Relaxed structures from a DFT study of B on Si's site at the 30° Shockley partial in Si (Fd-3m)

They can include metastable forms and reference structures, such as a clean host or a free molecule. Learned potentials proposed many of the starting structures, and made any amorphous part.

The defect in the dipole's cell (BSi575, charge -1), relaxed in r2SCAN:
576
Lattice="20.5541 -18.8822 0.9265 19.5229 18.8822 -0.7957 0 0 15.3992" pbc="T T T"
Si 11.992 9.031 -0.319
Si 27.572 9.819 -0.267
Si 16.501 5.889 -0.151
Si 25.39 6.667 -0.178
Si 25.366 9.017 -0.185
Si 14.232 9.813 -0.202
Si 14.257 12.181 -0.18
Si 16.552 3.532 -0.085
Si 23.235 3.529 -0.073
Si 23.178 5.882 -0.126
Si 18.727 6.668 -0.123
Si 18.706 9.026 -0.139
Si 20.931 9.807 -0.134
Si 20.937 12.164 -0.105
Si 23.158 12.948 -0.131
Si 16.498 12.961 -0.117
Si 23.191 15.305 -0.065
Si 21.026 2.74 -0.047
Si 16.551 15.322 -0.045
Si 18.795 16.111 -0.017
Si 12.379 -0.415 0.14
Si 18.917 -0.4 0.081
Si 14.551 0.387 0.067
Si 21.122 0.385 0.061
Si 12.422 -2.783 0.265
Si 25.763 -2.741 0.251
Si 28.091 -6.654 0.402
Si 10.291 -6.043 0.433
Si 10.285 -3.734 0.436
Si 30.335 -3.432 0.441
Si 30.326 -5.826 0.502
Si 8.049 -6.731 0.554
Si 5.876 -2.775 0.671
Si 32.603 -2.695 0.824
Si 5.948 -0.393 0.849
Si 3.783 0.409 0.941
Si 39.539 -0.402 1.065
Si 37.346 0.403 1.113
Si 4.057 2.764 1.163
Si 6.327 3.529 1.243
Si 32.826 -0.347 1.259
Si 6.374 5.895 1.319
Si 33.128 3.596 1.356
Si 33.124 5.933 1.464
Si 8.624 6.649 1.518
Si 30.915 2.89 1.636
Si 28.711 6.71 1.599
Si 28.694 9.047 1.627
Si 10.875 9.845 1.578
Si 9.184 -0.628 1.718
Si 10.948 2.692 1.681
Si 13.136 5.88 1.68
Si 26.515 5.894 1.734
Si 15.356 9.032 1.737
Si 24.256 9.797 1.749
Si 24.372 2.747 1.845
Si 13.173 3.516 1.762
Si 26.578 3.541 1.771
Si 19.845 5.881 1.811
Si 15.367 6.669 1.759
Si 22.064 6.663 1.8
Si 22.039 9.016 1.787
Si 17.589 9.813 1.783
Si 24.254 12.146 1.775
Si 17.604 12.174 1.812
Si 19.835 12.955 1.829
Si 28.838 -0.37 1.942
Si 24.486 0.392 1.937
Si 17.683 2.743 1.863
Si 19.902 3.526 1.867
Si 19.882 15.313 1.901
Si 22.109 16.107 1.884
Si 15.598 -0.403 2.041
Si 22.28 -0.399 1.976
Si 11.245 0.365 2.037
Si 17.804 0.389 2.003
Si 17.918 -16.11 2.071
Si 20.156 -15.321 2.067
Si 20.23 -12.965 2.146
Si 20.181 -3.537 2.112
Si 15.725 -2.758 2.127
Si 22.399 -2.752 2.117
Si 15.814 -12.168 2.194
Si 22.461 -12.181 2.166
Si 15.819 -9.819 2.225
Si 22.482 -9.821 2.195
Si 18.033 -9.031 2.19
Si 24.716 -9.04 2.243
Si 18.015 -6.678 2.178
Si 24.709 -6.677 2.221
Si 13.571 -5.914 2.239
Si 20.232 -5.892 2.168
Si 13.527 -3.56 2.191
Si 26.907 -3.522 2.218
Si 11.399 -9.093 2.331
Si 26.941 -5.886 2.299
Si 9.17 -2.889 2.327
Si 29.13 -2.697 2.298
Si 30.897 0.63 2.256
Si 29.2 -9.849 2.401
Si 11.38 -6.749 2.363
Si 31.45 -6.653 2.462
Si 6.943 -5.959 2.499
Si 6.96 -3.62 2.546
Si 33.698 -5.895 2.66
Si 33.741 -3.528 2.734
Si 7.253 0.363 2.697
Si 36.01 -2.767 2.818
Si 2.708 -0.405 2.859
Si 0.516 0.4 2.91
Si 36.284 -0.413 3.036
Si 34.12 0.391 3.123
Si 7.471 2.705 3.152
Si 34.188 2.772 3.273
Si 32.033 6.706 3.415
Si 9.744 3.432 3.537
Si 29.802 3.718 3.535
Si 9.751 5.825 3.477
Si 29.79 6.026 3.542
Si 11.991 9.033 3.532
Si 11.987 6.651 3.578
Si 27.587 9.805 3.58
Si 14.319 2.735 3.729
Si 27.663 2.773 3.712
Si 16.496 5.884 3.7
Si 23.188 5.881 3.722
Si 18.723 6.666 3.728
Si 25.4 6.67 3.668
Si 18.706 9.025 3.711
Si 25.372 9.021 3.663
Si 14.229 9.82 3.65
Si 20.932 9.808 3.716
Si 14.249 12.191 3.675
Si 20.943 12.166 3.743
Si 23.167 12.95 3.717
Si 16.493 12.959 3.741
Si 27.703 0.405 3.839
Si 21.037 2.742 3.799
Si 16.547 3.525 3.768
Si 23.249 3.527 3.771
Si 16.543 15.319 3.819
Si 23.212 15.309 3.78
Si 18.784 16.109 3.841
Si 18.96 -0.396 3.919
Si 25.531 -0.396 3.913
Si 14.44 0.383 3.949
Si 21.166 0.389 3.899
Si 21.252 -16.113 3.987
Si 16.873 -15.316 4.04
Si 23.5 -15.322 4.017
Si 19.058 -2.751 4.027
Si 12.226 -0.433 4.046
Si 16.909 -12.96 4.105
Si 23.569 -12.963 4.094
Si 19.129 -12.175 4.082
Si 19.142 -9.818 4.112
Si 21.366 -9.035 4.117
Si 21.35 -6.678 4.103
Si 16.902 -5.895 4.104
Si 23.576 -5.897 4.131
Si 16.85 -3.542 4.052
Si 23.528 -3.54 4.065
Si 12.416 -2.78 4.122
Si 25.748 -2.743 4.105
Si 25.813 -12.188 4.16
Si 12.51 -9.845 4.241
Si 25.841 -9.82 4.182
Si 14.713 -9.036 4.161
Si 14.693 -6.686 4.154
Si 28.082 -9.038 4.299
Si 28.093 -6.657 4.251
Si 10.25 -5.929 4.287
Si 30.331 -5.835 4.349
Si 10.227 -3.565 4.297
Si 30.346 -3.446 4.287
Si 8.047 -6.731 4.405
Si 5.916 -2.794 4.513
Si 6.126 -0.431 4.636
Si 32.63 -2.724 4.66
Si 3.916 0.391 4.745
Si 30.937 0.619 4.713
Si 32.988 -0.393 5.028
Si 39.484 -0.405 4.958
Si 37.291 0.398 5.023
Si 4.066 2.756 5.002
Si 6.335 3.518 5.077
Si 6.381 5.887 5.16
Si 33.139 3.607 5.254
Si 33.138 5.944 5.321
Si 30.936 2.87 5.37
Si 8.627 6.646 5.363
Si 10.873 9.846 5.429
Si 10.921 2.678 5.545
Si 13.126 5.869 5.533
Si 28.701 6.721 5.505
Si 28.69 9.056 5.504
Si 13.158 3.5 5.616
Si 26.551 3.546 5.639
Si 26.504 5.898 5.594
Si 15.361 6.662 5.608
Si 22.067 6.662 5.646
Si 15.355 9.026 5.584
Si 22.04 9.015 5.636
Si 17.589 9.809 5.633
Si 24.257 9.794 5.599
Si 24.251 12.143 5.629
Si 28.993 -0.352 5.693
Si 17.692 2.745 5.709
Si 24.353 2.746 5.71
Si 19.91 3.527 5.715
Si 19.849 5.882 5.658
Si 17.607 12.17 5.662
Si 19.839 12.954 5.677
Si 19.889 15.312 5.746
Si 22.118 16.108 5.725
Si 15.634 -0.402 5.846
Si 17.831 0.391 5.825
Si 24.45 0.392 5.835
Si 20.169 -15.32 5.935
Si 22.253 -0.401 5.856
Si 17.941 -16.115 5.956
Si 20.227 -12.962 6.003
Si 15.824 -12.159 6.049
Si 22.459 -12.175 6.02
Si 22.484 -9.815 6.047
Si 18.036 -9.028 6.043
Si 18.013 -6.675 6.033
Si 20.23 -5.892 6.022
Si 13.535 -3.561 6.04
Si 20.177 -3.537 5.965
Si 15.732 -2.757 5.969
Si 22.393 -2.754 5.971
Si 11.089 0.345 5.987
Si 15.821 -9.811 6.078
Si 24.718 -9.034 6.095
Si 24.715 -6.67 6.071
Si 13.577 -5.914 6.084
Si 26.95 -5.876 6.146
Si 26.921 -3.508 6.064
Si 29.158 -2.685 6.136
Si 11.392 -9.075 6.172
Si 11.381 -6.739 6.171
Si 29.2 -9.852 6.25
Si 31.445 -6.652 6.317
Si 9.146 -2.884 6.306
Si 6.938 -5.963 6.354
Si 6.943 -3.626 6.424
Si 33.689 -5.888 6.522
Si 33.726 -3.518 6.609
Si 35.99 -2.757 6.679
Si 2.769 -0.403 6.658
Si 0.575 0.4 6.725
Si 7.09 0.39 6.65
Si 36.147 -0.394 6.938
Si 9.141 -0.628 6.959
Si 7.443 2.722 7.02
Si 33.941 0.429 7.051
Si 34.151 2.79 7.197
Si 9.744 5.83 7.33
Si 32.036 6.708 7.273
Si 9.729 3.441 7.391
Si 29.86 3.548 7.379
Si 29.834 5.907 7.384
Si 11.983 6.651 7.428
Si 11.992 9.031 7.381
Si 27.572 9.821 7.436
Si 16.501 5.888 7.548
Si 25.389 6.667 7.526
Si 25.367 9.016 7.516
Si 14.232 9.813 7.497
Si 14.257 12.181 7.519
Si 27.86 0.422 7.638
Si 14.333 2.735 7.574
Si 27.672 2.768 7.558
Si 16.554 3.531 7.614
Si 23.242 3.529 7.633
Si 23.178 5.881 7.575
Si 18.728 6.668 7.577
Si 18.707 9.026 7.562
Si 20.932 9.806 7.566
Si 20.938 12.164 7.595
Si 23.159 12.948 7.568
Si 16.497 12.963 7.587
Si 23.191 15.305 7.635
Si 25.646 -0.393 7.733
Si 21.03 2.741 7.656
Si 16.55 15.325 7.665
Si 18.794 16.112 7.685
Si 21.266 -16.113 7.848
Si 12.38 -0.415 7.84
Si 18.919 -0.398 7.782
Si 14.552 0.387 7.767
Si 21.125 0.386 7.762
Si 16.852 -15.319 7.904
Si 23.512 -15.325 7.865
Si 23.574 -12.965 7.939
Si 19.124 -12.177 7.938
Si 16.842 -3.54 7.905
Si 23.535 -3.534 7.913
Si 19.05 -2.752 7.879
Si 16.901 -12.961 7.967
Si 25.819 -12.194 8.005
Si 19.142 -9.819 7.964
Si 25.843 -9.824 8.03
Si 14.708 -9.039 8.016
Si 21.367 -9.034 7.969
Si 14.683 -6.689 8.009
Si 21.355 -6.676 7.953
Si 16.893 -5.894 7.957
Si 23.581 -5.893 7.98
Si 12.423 -2.784 7.966
Si 25.762 -2.743 7.952
Si 12.495 -9.829 8.095
Si 28.082 -9.038 8.148
Si 28.09 -6.656 8.102
Si 10.293 -6.048 8.139
Si 10.286 -3.737 8.138
Si 30.335 -3.433 8.146
Si 30.325 -5.827 8.204
Si 8.05 -6.73 8.255
Si 5.876 -2.776 8.371
Si 32.603 -2.691 8.538
Si 5.948 -0.394 8.548
Si 3.784 0.409 8.641
Si 39.538 -0.401 8.771
Si 37.346 0.406 8.828
Si 4.057 2.764 8.862
Si 6.327 3.529 8.942
Si 32.831 -0.345 9.006
Si 6.374 5.894 9.018
Si 33.133 3.6 9.205
Si 33.125 5.937 9.186
Si 8.624 6.649 9.217
Si 28.709 6.713 9.311
Si 28.693 9.049 9.331
Si 10.875 9.844 9.278
Si 9.185 -0.629 9.416
Si 10.948 2.692 9.379
Si 30.913 2.892 9.353
Si 13.136 5.88 9.379
Si 26.514 5.894 9.439
Si 15.357 9.032 9.436
Si 13.173 3.515 9.461
Si 26.581 3.541 9.504
Si 19.846 5.881 9.511
Si 15.368 6.669 9.458
Si 22.064 6.663 9.501
Si 22.04 9.016 9.487
Si 17.589 9.813 9.484
Si 24.256 9.797 9.45
Si 24.254 12.146 9.475
Si 17.604 12.175 9.514
Si 19.835 12.956 9.529
Si 24.489 0.392 9.642
Si 17.684 2.743 9.563
Si 24.374 2.746 9.559
Si 19.902 3.525 9.568
Si 19.882 15.314 9.602
Si 22.109 16.107 9.584
Si 15.598 -0.403 9.741
Si 22.282 -0.399 9.678
Si 28.843 -0.369 9.651
Si 11.245 0.365 9.736
Si 17.804 0.389 9.704
Si 17.917 -16.109 9.824
Si 20.156 -15.322 9.79
Si 20.181 -3.536 9.813
Si 15.725 -2.758 9.828
Si 22.399 -2.752 9.818
Si 20.23 -12.965 9.853
Si 15.815 -12.167 9.912
Si 22.461 -12.181 9.867
Si 15.819 -9.818 9.931
Si 22.482 -9.821 9.897
Si 18.034 -9.031 9.893
Si 24.716 -9.04 9.943
Si 18.015 -6.677 9.879
Si 24.709 -6.677 9.922
Si 13.571 -5.914 9.944
Si 20.232 -5.892 9.869
Si 13.527 -3.56 9.892
Si 26.907 -3.522 9.919
Si 26.94 -5.887 10
Si 9.17 -2.89 10.027
Si 29.13 -2.697 10.001
Si 30.896 0.636 9.975
Si 29.2 -9.85 10.101
Si 11.4 -9.092 10.062
Si 11.381 -6.749 10.076
Si 31.45 -6.654 10.162
Si 6.944 -5.96 10.2
Si 6.96 -3.621 10.246
Si 33.699 -5.899 10.36
Si 33.742 -3.535 10.437
Si 7.254 0.363 10.396
Si 36 -2.746 10.521
Si 2.711 -0.405 10.559
Si 0.52 0.401 10.613
Si 36.258 -0.384 10.747
Si 7.474 2.705 10.85
Si 34.107 0.472 10.868
Si 34.069 2.873 11.238
Si 9.745 3.432 11.235
Si 9.751 5.825 11.176
Si 29.801 6.018 11.241
Si 32.057 6.661 11.168
Si 11.992 9.033 11.232
Si 29.854 3.712 11.285
Si 11.987 6.65 11.277
Si 14.231 9.818 11.349
Si 27.587 9.804 11.285
Si 14.318 2.735 11.428
Si 27.701 2.773 11.433
Si 16.495 5.884 11.399
Si 23.188 5.881 11.423
Si 18.722 6.666 11.427
Si 25.4 6.671 11.372
Si 18.706 9.025 11.41
Si 25.372 9.021 11.364
Si 20.931 9.808 11.415
Si 14.251 12.188 11.374
Si 20.943 12.166 11.442
Si 16.491 12.967 11.44
Si 23.167 12.95 11.416
Si 27.712 0.407 11.549
Si 21.035 2.741 11.501
Si 16.545 3.525 11.466
Si 23.245 3.527 11.477
Si 16.537 15.331 11.517
Si 23.212 15.309 11.479
Si 18.781 16.112 11.54
Si 18.959 -0.398 11.619
Si 25.538 -0.394 11.616
Si 14.439 0.384 11.648
Si 21.165 0.388 11.599
Si 21.265 -16.112 11.697
Si 23.51 -15.322 11.72
Si 19.057 -2.753 11.727
Si 12.226 -0.432 11.746
Si 16.804 -15.32 11.777
Si 16.908 -12.967 11.823
Si 23.572 -12.962 11.795
Si 19.126 -12.177 11.786
Si 19.14 -9.822 11.815
Si 21.364 -9.036 11.818
Si 21.35 -6.679 11.803
Si 16.9 -5.899 11.806
Si 23.576 -5.897 11.831
Si 16.849 -3.545 11.753
Si 23.53 -3.54 11.766
Si 12.415 -2.779 11.822
Si 25.75 -2.742 11.806
Si 25.814 -12.188 11.86
Si 25.842 -9.82 11.882
Si 14.71 -9.042 11.867
Si 14.692 -6.692 11.856
Si 12.52 -9.881 11.96
Si 28.082 -9.038 11.999
Si 28.092 -6.658 11.951
Si 10.248 -5.924 11.992
Si 30.329 -5.837 12.049
Si 10.226 -3.562 11.999
Si 30.345 -3.45 11.987
Si 8.047 -6.731 12.107
Si 5.917 -2.793 12.213
Si 6.129 -0.431 12.336
Si 32.626 -2.735 12.356
Si 3.92 0.391 12.444
Si 30.97 0.683 12.431
Si 32.98 -0.414 12.724
Si 39.483 -0.401 12.658
Si 37.294 0.412 12.724
Si 4.076 2.756 12.702
Si 6.341 3.519 12.776
Si 6.383 5.888 12.859
Si 31.19 2.956 13.048
B 33.126 3.615 12.962
Si 33.137 5.672 13.011
Si 8.629 6.647 13.062
Si 10.874 9.845 13.129
Si 10.921 2.679 13.245
Si 13.126 5.869 13.233
Si 28.711 6.712 13.206
Si 28.693 9.048 13.204
Si 13.158 3.501 13.316
Si 26.558 3.544 13.34
Si 26.511 5.897 13.294
Si 15.361 6.662 13.308
Si 22.065 6.662 13.346
Si 15.355 9.026 13.284
Si 22.039 9.016 13.335
Si 17.588 9.809 13.331
Si 24.255 9.795 13.299
Si 24.25 12.144 13.329
Si 29.022 -0.323 13.395
Si 17.688 2.744 13.409
Si 24.358 2.745 13.411
Si 19.905 3.527 13.414
Si 19.848 5.882 13.357
Si 17.607 12.17 13.357
Si 19.839 12.955 13.375
Si 19.889 15.313 13.443
Si 22.119 16.108 13.424
Si 15.633 -0.403 13.546
Si 17.829 0.391 13.524
Si 24.449 0.39 13.534
Si 20.172 -15.316 13.635
Si 22.252 -0.403 13.556
Si 17.941 -16.1 13.656
Si 20.232 -12.959 13.703
Si 15.763 -12.213 13.748
Si 22.462 -12.173 13.719
Si 22.486 -9.813 13.746
Si 18.017 -9.051 13.743
Si 18.005 -6.693 13.732
Si 20.223 -5.901 13.721
Si 13.534 -3.562 13.74
Si 20.174 -3.544 13.665
Si 15.731 -2.758 13.669
Si 22.391 -2.758 13.671
Si 11.088 0.346 13.687
Si 15.8 -9.854 13.778
Si 24.72 -9.03 13.794
Si 24.719 -6.665 13.771
Si 13.576 -5.915 13.784
Si 26.954 -5.869 13.846
Si 26.931 -3.497 13.763
Si 29.168 -2.665 13.832
Si 11.395 -9.082 13.872
Si 11.382 -6.744 13.871
Si 29.201 -9.852 13.95
Si 31.445 -6.653 14.017
Si 9.144 -2.879 14.005
Si 6.937 -5.963 14.054
Si 6.942 -3.625 14.124
Si 33.691 -5.893 14.22
Si 33.727 -3.524 14.301
Si 35.983 -2.743 14.377
Si 2.772 -0.404 14.356
Si 0.579 0.401 14.421
Si 7.089 0.392 14.351
Si 36.126 -0.373 14.628
Si 34.032 2.877 14.639
Si 9.14 -0.625 14.661
Si 33.924 0.483 14.709
Si 7.444 2.723 14.721
Si 32.062 6.656 14.915
Si 29.922 3.532 15.019
Si 9.744 5.83 15.03
Si 9.73 3.441 15.092
Si 29.851 5.891 15.083
Si 11.983 6.651 15.128
Si 27.713 2.773 15.237
Si 27.86 0.426 15.33
Si 14.332 2.735 15.274
Si 25.647 -0.39 15.43
Si 21.278 -16.113 15.538
Si 16.789 -15.323 15.572
Si 23.521 -15.324 15.562
Si 16.899 -12.969 15.649
Si 23.578 -12.964 15.638
Si 19.12 -12.178 15.633
Si 16.841 -3.544 15.603
Si 23.537 -3.534 15.612
Si 19.048 -2.754 15.578
Si 25.821 -12.193 15.704
Si 19.14 -9.823 15.661
Si 25.845 -9.822 15.729
Si 14.704 -9.047 15.708
Si 21.365 -9.034 15.667
Si 14.681 -6.696 15.705
Si 21.354 -6.677 15.651
Si 16.89 -5.899 15.655
Si 23.581 -5.892 15.679
Si 12.505 -9.869 15.774
Si 28.083 -9.037 15.847
